Relaxed crystal structures

MnPd4Pt4 (I4/mmm), relaxed in r2SCAN:
{"group": "I4/mmm", "cell": {"a": 8.293, "c": 3.932}, "sites": [["Mn", "2a", 0, 0, 0], ["Pd", "8i", 0.3302, 0, 0], ["Pt", "8h", 0.3358, 0.3358, 0]]}

Mn3PtS6 (C2/m), relaxed in r2SCAN:
{"group": "C2/m", "cell": {"a": 6.052, "b": 10.648, "c": 6.161, "beta": 109.19}, "sites": [["Pt", "2b", 0, 0.5, 0], ["Mn", "4g", 0, 0.1607, 0], ["Mn", "2c", 0, 0, 0.5], ["S", "4i", 0.2526, 0, 0.2382], ["S", "8j", 0.2483, 0.3414, 0.2295]]}

MnPtS4 (Imma), relaxed in r2SCAN:
{"group": "Imma", "cell": {"a": 7.113, "b": 6.797, "c": 9.725}, "sites": [["Mn", "4a", 0, 0, 0], ["Pt", "4c", 0.25, 0.25, 0.25], ["S", "8h", 0, 0.0154, 0.242], ["S", "8i", 0.2288, 0.25, 0.0044]]}

Mn5Pt2S12 (I41/amd), relaxed in r2SCAN:
{"group": "I4_1/amd", "origin": 2, "cell": {"a": 7.098, "c": 29.014}, "sites": [["Mn", "4a", 0, 0.75, 0.125], ["Mn", "16h", 0, 0.0158, 0.3356], ["Pt", "8c", 0, 0, 0], ["S", "16h", 0, 0.9773, 0.2534], ["S", "16h", 0, 0.0271, 0.0815], ["S", "16h", 0, 0.0139, 0.4157]]}

Mn3Pd4Te4 (P-43m), relaxed in r2SCAN:
{"group": "P-43m", "cell": {"a": 6.236}, "sites": [["Mn", "3c", 0, 0.5, 0.5], ["Te", "3d", 0.5, 0, 0], ["Te", "1b", 0.5, 0.5, 0.5], ["Pd", "4e", 0.2529, 0.2529, 0.2529]]}

Mn3Pt2Se8 (C2/m), relaxed in r2SCAN:
{"group": "C2/m", "cell": {"a": 12.805, "b": 7.432, "c": 7.456, "beta": 124.15}, "sites": [["Mn", "2a", 0, 0, 0], ["Mn", "2b", 0, 0.5, 0], ["Mn", "2d", 0, 0.5, 0.5], ["Pt", "4e", 0.25, 0.25, 0], ["Se", "4i", 0.2494, 0, 0.2266], ["Se", "8j", 0.9882, 0.2556, 0.2319], ["Se", "4i", 0.7414, 0, 0.2208]]}

Mn3PtSb2 (P-4m2), relaxed in r2SCAN:
{"group": "P-4m2", "cell": {"a": 4.38, "c": 6.169}, "sites": [["Pt", "1a", 0, 0, 0], ["Mn", "1c", 0.5, 0.5, 0.5], ["Sb", "2g", 0, 0.5, 0.258], ["Mn", "2g", 0, 0.5, 0.7521]]}

Mn3PtSb2 (I-42d), relaxed in r2SCAN:
{"group": "I-42d", "cell": {"a": 6.195, "c": 12.378}, "sites": [["Pt", "4a", 0, 0, 0], ["Mn", "4b", 0, 0, 0.5], ["Sb", "8d", 0.2598, 0.25, 0.125], ["Mn", "8d", 0.754, 0.25, 0.125]]}

Mn3PtAs2 (I-42d), relaxed in r2SCAN:
{"group": "I-42d", "cell": {"a": 5.893, "c": 11.835}, "sites": [["Pt", "4a", 0, 0, 0], ["Mn", "4b", 0, 0, 0.5], ["As", "8d", 0.2669, 0.25, 0.125], ["Mn", "8d", 0.7466, 0.25, 0.125]]}

Mn2Pd3S6 (R-3m), relaxed in r2SCAN:
{"group": "R-3m", "cell": {"a": 6.942, "c": 16.867}, "sites": [["Mn", "3a", 0, 0, 0], ["Mn", "3b", 0, 0, 0.5], ["Pd", "9e", 0.5, 0, 0], ["S", "18h", 0.1744, 0.3488, 0.0754]]}

Mn2Pd3S6 (Im-3m), relaxed in r2SCAN:
{"group": "Im-3m", "cell": {"a": 9.762}, "sites": [["Mn", "8c", 0.25, 0.25, 0.25], ["Pd", "12d", 0.25, 0, 0.5], ["S", "24h", 0, 0.2602, 0.2602]]}

Mn2Pt3S6 (R-3m), relaxed in r2SCAN:
{"group": "R-3m", "cell": {"a": 7.061, "c": 16.693}, "sites": [["Mn", "3a", 0, 0, 0], ["Mn", "3b", 0, 0, 0.5], ["Pt", "9e", 0.5, 0, 0], ["S", "18h", 0.1769, 0.3538, 0.0734]]}

Mn2Pd3S6 (Pmma), relaxed in r2SCAN:
{"group": "Pmma", "cell": {"a": 9.802, "b": 6.932, "c": 6.897}, "sites": [["Mn", "2a", 0, 0, 0], ["Mn", "2d", 0, 0.5, 0.5], ["Pd", "2c", 0, 0, 0.5], ["Pd", "4k", 0.25, 0.2456, 0.2572], ["S", "2e", 0.25, 0, 0.0254], ["S", "2f", 0.25, 0.5, 0.4799], ["S", "8l", 0.0117, 0.2393, 0.2611]]}

Mn2Pd3S6 (P-3m1), relaxed in r2SCAN:
{"group": "P-3m1", "cell": {"a": 6.797, "c": 5.745}, "sites": [["Mn", "1a", 0, 0, 0], ["Mn", "1b", 0, 0, 0.5], ["Pd", "3e", 0.5, 0, 0], ["S", "6i", 0.1676, 0.3352, 0.2242]]}
